Relaxed crystal structures

PbMnI4 (P2/m), relaxed in r2SCAN+U+rVV10:
{"group": "P2/m", "cell": {"a": 6.899, "b": 4.298, "c": 7.739, "beta": 91.33}, "sites": [["Pb", "1a", 0, 0, 0], ["Mn", "1f", 0, 0.5, 0.5], ["I", "2m", 0.2424, 0, 0.3576], ["I", "2n", 0.2638, 0.5, 0.8068]]}

MnI2 (Ibam), relaxed in r2SCAN+U+rVV10:
{"group": "Ibam", "cell": {"a": 11.959, "b": 5.986, "c": 6.668}, "sites": [["Mn", "4a", 0, 0, 0.25], ["I", "8j", 0.1283, 0.2516, 0]]}

Be2MnI6 (Ibam), relaxed in r2SCAN+U+rVV10:
{"group": "Ibam", "cell": {"a": 34.576, "b": 6.042, "c": 6.193}, "sites": [["Mn", "4a", 0, 0, 0.25], ["Be", "8f", 0.3305, 0, 0.25], ["I", "8j", 0.0461, 0.2541, 0], ["I", "8j", 0.3683, 0.2218, 0], ["I", "8j", 0.2923, 0.7804, 0]]}

Hg2MnI6 (P2/c), relaxed in r2SCAN+U+rVV10:
{"group": "P2/c", "cell": {"a": 6.003, "b": 18.59, "c": 6.479, "beta": 90.08}, "sites": [["Mn", "2e", 0, -0.0008, 0.25], ["Hg", "2e", 0, 0.3313, 0.25], ["Hg", "2f", 0.5, 0.6672, 0.25], ["I", "4g", 0.2545, 0.0833, 0.002], ["I", "4g", 0.7491, 0.2374, -0.0013], ["I", "4g", 0.2493, 0.4265, 0.001]]}

MnI2 (Ibam), relaxed in HSE06+D3:
{"group": "Ibam", "cell": {"a": 11.669, "b": 5.828, "c": 6.535}, "sites": [["Mn", "4a", 0, 0, 0.25], ["I", "8j", 0.1305, 0.2589, 0]]}

MnI2 (P-3m1), relaxed in HSE06+D3:
{"group": "P-3m1", "cell": {"a": 4.085, "c": 6.612}, "sites": [["Mn", "1a", 0, 0, 0], ["I", "2d", "1/3", "2/3", 0.25]]}

Zn2MnI6 (P2/c), relaxed in r2SCAN+U+rVV10:
{"group": "P2/c", "cell": {"a": 5.665, "b": 18.774, "c": 6.221, "beta": 90}, "sites": [["Mn", "2e", 0, -0.0004, 0.25], ["Zn", "2e", 0, 0.3348, 0.25], ["Zn", "2f", 0.5, 0.6649, 0.25], ["I", "4g", 0.2616, 0.0871, 0.001], ["I", "4g", 0.7501, 0.2507, -0.0008], ["I", "4g", 0.2497, 0.4192, 0.0002]]}

Hg2MnI6 (P42/nmc), relaxed in r2SCAN+U+rVV10:
{"group": "P4_2/nmc", "origin": 1, "cell": {"a": 4.359, "c": 37.725}, "sites": [["Mn", "2a", 0, 0, 0], ["Hg", "4c", 0, 0, 0.3337], ["I", "4d", 0, 0.5, 0.0435], ["I", "4d", 0, 0.5, 0.2136], ["I", "4d", 0, 0.5, 0.381]]}

Hg2MnI6 (C2/m), relaxed in r2SCAN+U+rVV10:
{"group": "C2/m", "cell": {"a": 7.379, "b": 4.317, "c": 21.151, "beta": 99.4}, "sites": [["Mn", "2a", 0, 0, 0], ["Hg", "4i", 0.0343, 0, 0.3297], ["I", "4i", 0.3694, 0, 0.0772], ["I", "4i", 0.7362, 0, 0.2393], ["I", "4i", 0.3348, 0, 0.4194]]}
